Relaxed structures from a DFT study of the etch step *Ru + *F → RuF(g) (the Ru is an adatom, and takes F from the terrace) on Ru(0001) with 1.0 F per nm² on its terrace

They can include metastable forms and reference structures, such as a clean host or a free molecule. Learned potentials proposed many of the starting structures, and made any amorphous part.

A slab (1 F and 65 Ru atoms), relaxed in r2SCAN+rVV10 with the first 32 atoms held:
66
Lattice="10.788 0 0 -5.394 9.3427 0 0 0 20" pbc="T T F"
Ru 0 1.557 6
Ru 2.697 1.557 6
Ru 5.394 1.557 6
Ru 8.091 1.557 6
Ru -1.348 3.893 6
Ru 1.349 3.893 6
Ru 4.046 3.893 6
Ru 6.743 3.893 6
Ru -2.697 6.229 6
Ru 0 6.229 6
Ru 2.697 6.229 6
Ru 5.394 6.229 6
Ru -4.045 8.564 6
Ru -1.348 8.564 6
Ru 1.349 8.564 6
Ru 4.046 8.564 6
Ru 1.349 0.779 8.126
Ru 4.045 0.779 8.126
Ru 6.743 0.779 8.126
Ru 9.44 0.779 8.126
Ru 0 3.114 8.126
Ru 2.697 3.114 8.126
Ru 5.394 3.114 8.126
Ru 8.091 3.114 8.126
Ru -1.348 5.45 8.126
Ru 1.349 5.45 8.126
Ru 4.046 5.45 8.126
Ru 6.743 5.45 8.126
Ru -2.697 7.786 8.126
Ru 0 7.786 8.126
Ru 2.697 7.786 8.126
Ru 5.394 7.786 8.126
Ru -0.007 1.557 10.239
Ru 5.391 1.56 10.249
Ru 8.091 1.56 10.249
Ru 1.348 3.898 10.234
Ru -0.003 6.231 10.24
Ru 5.387 6.233 10.249
Ru 1.343 8.563 10.244
Ru 4.047 8.564 10.248
Ru 2.7 1.545 10.251
Ru -1.351 3.896 10.266
Ru 4.046 3.895 10.264
Ru 6.738 3.892 10.252
Ru -2.696 6.232 10.251
Ru 2.691 6.227 10.254
Ru -4.042 8.566 10.278
Ru -1.359 8.57 10.262
Ru 1.337 0.8 12.307
Ru 4.081 0.77 12.299
Ru 6.75 0.77 12.305
Ru 9.406 0.76 12.297
Ru 0.016 3.12 12.308
Ru 2.686 3.082 12.307
Ru 5.401 3.13 12.307
Ru 8.075 3.118 12.297
Ru 6.728 5.45 12.306
Ru -1.338 5.459 12.305
Ru -2.693 7.766 12.305
Ru -0.02 7.797 12.313
Ru 5.4 7.787 12.314
Ru 1.231 5.41 12.363
Ru 4.175 5.385 12.377
Ru 2.69 7.936 12.368
F 1.351 2.313 13.955
Ru 2.685 6.242 14.008

A slab (1 F and 65 Ru atoms), relaxed in r2SCAN+rVV10 with the first 32 atoms held:
66
Lattice="10.788 0 0 -5.394 9.3427 0 0 0 20" pbc="T T F"
Ru 0 1.557 6
Ru 2.697 1.557 6
Ru 5.394 1.557 6
Ru 8.091 1.557 6
Ru -1.348 3.893 6
Ru 1.349 3.893 6
Ru 4.046 3.893 6
Ru 6.743 3.893 6
Ru -2.697 6.229 6
Ru 0 6.229 6
Ru 2.697 6.229 6
Ru 5.394 6.229 6
Ru -4.045 8.564 6
Ru -1.348 8.564 6
Ru 1.349 8.564 6
Ru 4.046 8.564 6
Ru 1.349 0.779 8.126
Ru 4.045 0.779 8.126
Ru 6.743 0.779 8.126
Ru 9.44 0.779 8.126
Ru 0 3.114 8.126
Ru 2.697 3.114 8.126
Ru 5.394 3.114 8.126
Ru 8.091 3.114 8.126
Ru -1.348 5.45 8.126
Ru 1.349 5.45 8.126
Ru 4.046 5.45 8.126
Ru 6.743 5.45 8.126
Ru -2.697 7.786 8.126
Ru 0 7.786 8.126
Ru 2.697 7.786 8.126
Ru 5.394 7.786 8.126
Ru 2.695 1.557 10.25
Ru 8.089 1.558 10.216
Ru 1.346 3.897 10.246
Ru 2.692 6.229 10.246
Ru 5.393 6.23 10.25
Ru -4.046 8.565 10.248
Ru 0.001 1.55 10.255
Ru 5.388 1.552 10.253
Ru -1.357 3.9 10.255
Ru 4.047 3.892 10.252
Ru 6.744 3.901 10.253
Ru -2.691 6.237 10.261
Ru -0.01 6.234 10.263
Ru -1.353 8.555 10.261
Ru 1.338 8.568 10.255
Ru 4.052 8.567 10.255
Ru 1.359 0.792 12.305
Ru 4.033 0.754 12.308
Ru 6.748 0.806 12.313
Ru 9.419 0.79 12.309
Ru 0.035 3.131 12.292
Ru 8.07 3.096 12.313
Ru -1.348 5.458 12.304
Ru 1.33 5.46 12.31
Ru 6.758 5.473 12.308
Ru 2.7 7.747 12.292
Ru -2.709 7.793 12.311
Ru -0.007 7.781 12.304
Ru 5.387 7.77 12.304
Ru 2.574 3.047 12.371
Ru 5.469 3.072 12.352
Ru 4.042 5.59 12.371
F 8.128 1.538 13.959
Ru 4.035 3.898 14.024

A slab (1 F and 65 Ru atoms, net moment 0.8 μB), relaxed in r2SCAN+rVV10 with the first 32 atoms held:
66
Lattice="10.788 0 0 -5.394 9.3427 0 0 0 20" pbc="T T F"
Ru 0 1.557 6
Ru 2.697 1.557 6
Ru 5.394 1.557 6
Ru 8.091 1.557 6
Ru -1.348 3.893 6
Ru 1.349 3.893 6
Ru 4.046 3.893 6
Ru 6.743 3.893 6
Ru -2.697 6.229 6
Ru 0 6.229 6
Ru 2.697 6.229 6
Ru 5.394 6.229 6
Ru -4.045 8.564 6
Ru -1.348 8.564 6
Ru 1.349 8.564 6
Ru 4.046 8.564 6
Ru 1.349 0.779 8.126
Ru 4.045 0.779 8.126
Ru 6.743 0.779 8.126
Ru 9.44 0.779 8.126
Ru 0 3.114 8.126
Ru 2.697 3.114 8.126
Ru 5.394 3.114 8.126
Ru 8.091 3.114 8.126
Ru -1.348 5.45 8.126
Ru 1.349 5.45 8.126
Ru 4.046 5.45 8.126
Ru 6.743 5.45 8.126
Ru -2.697 7.786 8.126
Ru 0 7.786 8.126
Ru 2.697 7.786 8.126
Ru 5.394 7.786 8.126
Ru -0.007 1.558 10.24
Ru 5.39 1.56 10.249
Ru 8.091 1.56 10.249
Ru 1.347 3.898 10.235
Ru -0.003 6.231 10.24
Ru 5.387 6.233 10.249
Ru 1.343 8.563 10.244
Ru 4.047 8.564 10.248
Ru 2.7 1.545 10.251
Ru -1.352 3.897 10.266
Ru 4.046 3.895 10.264
Ru 6.737 3.892 10.252
Ru -2.696 6.233 10.251
Ru 2.69 6.227 10.253
Ru -4.042 8.566 10.277
Ru -1.359 8.57 10.262
Ru 1.337 0.801 12.307
Ru 4.081 0.77 12.298
Ru 6.749 0.769 12.305
Ru 9.404 0.759 12.298
Ru 0.015 3.12 12.308
Ru 2.686 3.083 12.308
Ru 5.401 3.13 12.307
Ru 8.075 3.117 12.297
Ru -1.339 5.459 12.305
Ru 6.727 5.45 12.306
Ru -2.692 7.766 12.305
Ru -0.019 7.797 12.313
Ru 5.4 7.787 12.314
Ru 1.232 5.411 12.362
Ru 4.172 5.387 12.376
Ru 2.69 7.933 12.367
F 1.349 2.311 13.955
Ru 2.683 6.238 14.018

A molecule (1 F and 1 Ru atoms, net moment 3 μB), relaxed in r2SCAN+rVV10:
2
pbc="F F F"
Ru 0.129 0.918 -0.191
F -0.129 -0.918 0.191

A slab (1 F and 65 Ru atoms), relaxed in r2SCAN+rVV10 with the first 32 atoms held:
66
Lattice="10.788 0 0 -5.394 9.3427 0 0 0 20" pbc="T T F"
Ru 0 1.557 6
Ru 2.697 1.557 6
Ru 5.394 1.557 6
Ru 8.091 1.557 6
Ru -1.348 3.893 6
Ru 1.349 3.893 6
Ru 4.046 3.893 6
Ru 6.743 3.893 6
Ru -2.697 6.229 6
Ru 0 6.229 6
Ru 2.697 6.229 6
Ru 5.394 6.229 6
Ru -4.045 8.564 6
Ru -1.348 8.564 6
Ru 1.349 8.564 6
Ru 4.046 8.564 6
Ru 1.349 0.779 8.126
Ru 4.045 0.779 8.126
Ru 6.743 0.779 8.126
Ru 9.44 0.779 8.126
Ru 0 3.114 8.126
Ru 2.697 3.114 8.126
Ru 5.394 3.114 8.126
Ru 8.091 3.114 8.126
Ru -1.348 5.45 8.126
Ru 1.349 5.45 8.126
Ru 4.046 5.45 8.126
Ru 6.743 5.45 8.126
Ru -2.697 7.786 8.126
Ru 0 7.786 8.126
Ru 2.697 7.786 8.126
Ru 5.394 7.786 8.126
Ru 2.695 1.558 10.249
Ru 5.39 1.56 10.244
Ru 8.089 1.558 10.249
Ru 4.044 3.894 10.248
Ru 6.74 3.894 10.25
Ru -1.35 8.566 10.25
Ru 1.347 8.566 10.249
Ru -0.002 1.559 10.251
Ru -1.344 3.898 10.264
Ru 1.34 3.898 10.263
Ru -2.7 6.23 10.251
Ru -0.002 6.221 10.264
Ru 2.694 6.23 10.251
Ru 5.392 6.227 10.251
Ru -4.045 8.566 10.251
Ru 4.04 8.567 10.251
Ru 1.351 0.78 12.306
Ru 9.431 0.78 12.307
Ru -0.002 3.11 12.305
Ru 2.677 3.125 12.311
Ru 8.106 3.125 12.31
Ru 4.047 5.449 12.306
Ru 6.736 5.448 12.306
Ru -1.357 5.455 12.306
Ru 1.351 5.454 12.305
Ru -2.697 7.792 12.306
Ru -0.002 7.768 12.31
Ru 2.694 7.791 12.307
Ru 5.39 7.787 12.297
Ru 3.944 0.725 12.359
Ru 6.838 0.723 12.362
Ru 5.39 3.228 12.359
Ru 5.395 1.556 14.047
F 5.396 1.555 15.902

A slab (1 F and 65 Ru atoms), relaxed in r2SCAN+rVV10 with the first 32 atoms held:
66
Lattice="10.788 0 0 -5.394 9.3427 0 0 0 20" pbc="T T F"
Ru 0 1.557 6
Ru 2.697 1.557 6
Ru 5.394 1.557 6
Ru 8.091 1.557 6
Ru -1.348 3.893 6
Ru 1.349 3.893 6
Ru 4.046 3.893 6
Ru 6.743 3.893 6
Ru -2.697 6.229 6
Ru 0 6.229 6
Ru 2.697 6.229 6
Ru 5.394 6.229 6
Ru -4.045 8.564 6
Ru -1.348 8.564 6
Ru 1.349 8.564 6
Ru 4.046 8.564 6
Ru 1.349 0.779 8.126
Ru 4.045 0.779 8.126
Ru 6.743 0.779 8.126
Ru 9.44 0.779 8.126
Ru 0 3.114 8.126
Ru 2.697 3.114 8.126
Ru 5.394 3.114 8.126
Ru 8.091 3.114 8.126
Ru -1.348 5.45 8.126
Ru 1.349 5.45 8.126
Ru 4.046 5.45 8.126
Ru 6.743 5.45 8.126
Ru -2.697 7.786 8.126
Ru 0 7.786 8.126
Ru 2.697 7.786 8.126
Ru 5.394 7.786 8.126
Ru 2.695 1.542 10.219
Ru 1.355 3.899 10.249
Ru 4.035 3.899 10.249
Ru -0.017 6.239 10.218
Ru 5.406 6.238 10.22
Ru 0.001 1.561 10.258
Ru 5.387 1.56 10.257
Ru 8.089 1.558 10.255
Ru -1.346 3.897 10.257
Ru 6.736 3.897 10.257
Ru -2.699 6.227 10.255
Ru 2.694 6.22 10.25
Ru -4.05 8.566 10.256
Ru -1.348 8.567 10.255
Ru 1.346 8.56 10.257
Ru 4.043 8.561 10.257
Ru 1.354 0.793 12.297
Ru 4.035 0.792 12.298
Ru 6.74 0.78 12.299
Ru 9.437 0.78 12.3
Ru -0.016 3.111 12.314
Ru 5.399 3.111 12.313
Ru 8.089 3.116 12.299
Ru -1.339 5.453 12.298
Ru 6.725 5.452 12.298
Ru -2.699 7.787 12.3
Ru 0.003 7.775 12.299
Ru 2.692 7.801 12.314
Ru 5.384 7.774 12.297
Ru 2.701 3.021 12.406
Ru 1.263 5.501 12.403
Ru 4.127 5.494 12.405
Ru 2.681 4.674 14.117
F 2.671 4.674 15.971
